Relaxed structures from a DFT study of the aqueous equilibrium [HfCl4(H2O)2] + Cl⁻ ⇌ [HfCl5(H2O)]⁻ + H2O

They can include metastable forms and fragments. Learned potentials proposed many of the starting structures.

A dissolved species (5 Cl, 2 H, 1 Hf and 1 O atoms, charge -1, singlet), relaxed in B3LYP-D4 in a continuum of water:
9
pbc="F F F"
Hf 0.379 0.433 0.405
Cl 0.547 -1.577 1.852
Cl 0.094 2.323 -1.171
Cl 2.233 -0.421 -0.982
Cl -1.841 0.926 1.366
Cl 1.705 1.766 1.939
O -0.859 -0.831 -1.016
H -0.478 -1.54 -1.563
H -1.78 -1.079 -0.829

A dissolved species (5 Cl, 4 H, 1 Hf and 2 O atoms, charge -1, singlet), relaxed in B3LYP-D4 in a continuum of water:
12
pbc="F F F"
Hf -0.041 0.059 0.36
Cl 1.955 -1.375 0.041
Cl 1.134 1.373 2.197
Cl -0.343 0.051 -2.235
Cl -0.754 -1.259 2.421
Cl -2.055 1.487 0.509
O -1.342 -1.709 -0.275
O 1.099 1.806 -0.57
H 1.313 1.809 -1.518
H -1.462 -2.459 0.333
H -1.309 -2.037 -1.189
H 1.805 2.254 -0.075

A dissolved species (5 Cl, 2 H, 1 Hf and 1 O atoms, charge -1, singlet), relaxed in B3LYP-D4 in a continuum of water:
9
pbc="F F F"
Hf -0.471 -0.352 0.388
Cl -1.869 1.618 -0.126
Cl 1.395 -1.958 0.58
Cl 0.301 0.76 2.467
Cl -2.15 -1.643 1.574
Cl -1.099 -1.36 -1.791
O 1.086 0.847 -0.739
H 1.927 0.475 -1.054
H 0.881 1.614 -1.3

A dissolved species with 12 outer waters (5 Cl, 26 H, 1 Hf and 13 O atoms, charge -1, singlet), relaxed in B3LYP-D4 in a continuum of water:
45
pbc="F F F"
Hf -1.357 0.423 2.538
Cl -2.51 2.587 2.212
Cl -0.153 -1.779 2.711
Cl 0.664 1.539 3.414
Cl -2.359 0.108 4.753
Cl -3.282 -0.764 1.41
O -0.573 0.627 0.558
H 0.408 0.569 0.298
H -1.025 1.106 -0.214
O 0.763 -0.894 -2.304
H -0.094 -1.178 -1.911
H 1.159 -0.29 -1.64
O -0.434 4.046 -0.074
H -0.927 3.959 0.759
H -0.849 3.362 -0.649
O -1.701 -1.811 -1.328
H -2.166 -1.347 -0.606
H -2.38 -1.992 -1.995
O -4.252 1.29 -1
H -4.798 2.035 -0.703
H -4.103 0.758 -0.195
O 2.034 -3.082 -0.926
H 1.712 -2.379 -1.53
H 1.198 -3.456 -0.557
O 1.88 0.612 -0.233
H 2.11 1.528 0.066
H 2.363 -0.035 0.336
O 2.797 -1.537 1.191
H 2.023 -1.604 1.78
H 2.578 -2.145 0.435
O -0.444 -3.846 0.099
H -0.423 -3.408 0.968
H -0.952 -3.214 -0.459
O -0.499 1.09 -3.75
H 0.001 0.335 -3.355
H -1.107 0.685 -4.387
O 2.066 3.163 0.716
H 1.192 3.501 0.395
H 1.894 2.932 1.644
O -1.623 1.938 -1.412
H -1.299 1.633 -2.298
H -2.597 1.773 -1.374
O 5.083 -2.231 2.596
H 5.702 -2.601 1.95
H 4.281 -2.003 2.069

A dissolved species with 12 outer waters (5 Cl, 26 H, 1 Hf and 13 O atoms, charge -1, singlet), relaxed in B3LYP-D4 in a continuum of water:
45
pbc="F F F"
Hf 0.533 -0.311 2.646
Cl -1.665 0.825 2.312
Cl 2.793 -1.258 2.632
Cl 1.357 1.692 3.855
Cl -0.239 -1.397 4.717
Cl -0.257 -2.343 1.337
O 1.023 0.591 0.774
H 1.789 0.353 0.16
H 0.4 1.191 0.249
O -0.987 0.12 -2.465
H -1.9 -0.238 -2.337
H -0.367 -0.605 -2.195
O -0.515 2.073 -0.709
H -1.343 2.311 -0.264
H -0.755 1.386 -1.395
O 2.73 1.993 -2.73
H 2.414 2.698 -2.114
H 1.96 1.809 -3.32
O 1.737 3.751 -0.831
H 0.892 3.257 -0.776
H 2.243 3.467 -0.035
O 2.829 -0.016 -0.995
H 2.861 0.726 -1.67
H 3.744 -0.217 -0.749
O 0.507 1.48 -4.322
H 0.697 0.899 -5.074
H -0.109 0.965 -3.749
O 0.826 -1.797 -1.721
H 0.504 -2.07 -0.842
H 1.617 -1.247 -1.52
O -3.364 -1.51 0.787
H -3.126 -0.635 1.146
H -2.502 -1.969 0.767
O -3.521 -0.809 -1.937
H -3.776 -1.597 -2.441
H -3.522 -1.098 -0.995
O 3.273 2.872 1.352
H 3.704 2.082 0.988
H 2.701 2.524 2.06
O -3.396 -2.487 3.619
H -2.648 -1.959 3.949
H -3.536 -2.165 2.707
O -1.931 -4.837 3.13
H -1.177 -4.443 2.663
H -2.501 -4.06 3.334

A dissolved species with 12 outer waters (5 Cl, 28 H, 1 Hf and 14 O atoms, charge -1, singlet), relaxed in B3LYP-D4 in a continuum of water:
48
pbc="F F F"
Hf -0.25 -1.616 0.777
Cl 1.52 -3.341 0.845
Cl 1.199 -0.193 2.419
Cl -0.537 -2.292 -1.718
Cl -1.061 -2.3 3.165
Cl -2.076 0.113 0.68
O -1.904 -3.107 0.618
O 0.901 -0.208 -0.418
H 1.134 -0.35 -1.369
H -2.345 -3.284 1.466
H -2.612 -3.128 -0.109
H 1.053 0.773 -0.234
O 0.478 2.976 2.334
H 0.805 2.079 2.537
H -0.479 2.915 2.568
O -4.262 -0.983 -2.637
H -3.476 -0.392 -2.661
H -4.975 -0.434 -2.275
O 3.971 2.435 -0.182
H 4.08 1.538 0.232
H 4.371 3.055 0.445
O -1.467 0.447 4.876
H -1.271 -0.344 4.334
H -0.619 0.674 5.289
O -2.153 2.427 3.053
H -1.933 1.762 3.749
H -2.33 1.878 2.27
O 4.078 -0.068 0.881
H 3.223 -0.13 1.352
H 3.967 -0.662 0.1
O 0.474 2.155 -2.916
H 0.683 2.363 -1.978
H -0.386 1.683 -2.87
O -1.849 0.518 -2.556
H -1.351 -0.323 -2.5
H -1.97 0.751 -1.616
O 1.895 -0.178 -2.948
H 1.467 0.711 -3.064
H 1.452 -0.76 -3.584
O 3.649 -1.736 -1.304
H 3.112 -1.182 -1.907
H 3.002 -2.321 -0.872
O 1.255 2.376 -0.241
H 0.899 2.722 0.613
H 2.238 2.499 -0.197
O -3.869 -3.201 -1.086
H -3.745 -3.926 -1.717
H -3.984 -2.39 -1.645

A dissolved species with 12 outer waters (5 Cl, 28 H, 1 Hf and 14 O atoms, charge -1, singlet), relaxed in B3LYP-D4 in a continuum of water:
48
pbc="F F F"
Hf -1.005 1.754 1.119
Cl 0.876 0.048 1.29
Cl 0.413 3.294 2.554
Cl -1.38 1.103 -1.464
Cl -1.891 1.297 3.492
Cl -2.793 3.389 0.765
O -2.305 -0.019 1.03
O 0.345 2.96 -0.236
H 0.246 2.694 -1.168
H -2.308 -0.672 1.789
H -2.463 -0.597 0.225
H 1.343 3.081 -0.065
O -0.197 5.811 -0.437
H -0.069 4.85 -0.315
H 0.699 6.153 -0.572
O -2.76 -1.984 -0.681
H -1.908 -2.412 -0.428
H -2.696 -1.824 -1.652
O -2.542 -1.416 -3.389
H -2.11 -0.558 -3.247
H -1.829 -2.008 -3.736
O 1.58 -0.194 -1.84
H 0.702 0.185 -2.045
H 1.589 -0.173 -0.862
O 0.804 0.24 4.846
H 0.039 0.715 4.459
H 1.49 0.303 4.163
O -0.314 -2.908 0.252
H -0.001 -2.072 0.644
H 0.232 -3.007 -0.562
O 1.141 -2.899 -2.125
H 1.386 -1.942 -2.085
H 1.98 -3.384 -2.165
O -0.394 -2.25 4.687
H 0.106 -1.4 4.757
H 0.277 -2.922 4.495
O -2.235 -2.127 2.655
H -1.887 -2.728 1.976
H -1.561 -2.152 3.379
O 3.487 1.793 -2.236
H 2.843 1.05 -2.167
H 4.358 1.37 -2.28
O 2.908 3.238 -0.013
H 3.218 2.703 -0.791
H 3.255 2.783 0.769
O -0.603 -3.166 -4.227
H 0.081 -3.1 -3.516
H -0.147 -2.9 -5.04
